Relaxed point defects in Rh4SbAs3 (Pm)

Each is one defect in a periodic cell, named by the atoms that it adds and removes. Nearby atoms may have rearranged, and its site needn't be the most stable one. Unless it was free, the lattice is the bulk crystal's, which may come from another functional.

One interstitial H atom (As6HRh8Sb2), relaxed in r2SCAN+rVV10 with the lattice free:
17
Lattice="5.7099 3.5997 -0.0555 -5.8689 3.8424 0.0377 -0.1409 3.7069 6.1783" pbc="T T T"
H -0.398 6.223 0.487
As 1.716 1.821 0.665
As 1.824 5.433 0.659
Rh -0.281 7.682 1.34
Rh -0.003 3.72 1.374
Rh -2.832 3.735 1.915
Rh 2.851 3.597 1.987
As 4.515 5.568 2.683
As -1.292 5.669 2.693
Sb 1.029 7.396 3.678
Sb 1.031 3.759 3.841
Rh 2.927 5.617 4.472
Rh -2.978 5.777 4.464
Rh -0.217 5.639 5.18
Rh -0.095 9.184 5.216
As 3.716 7.548 5.766
As -1.907 7.567 5.821
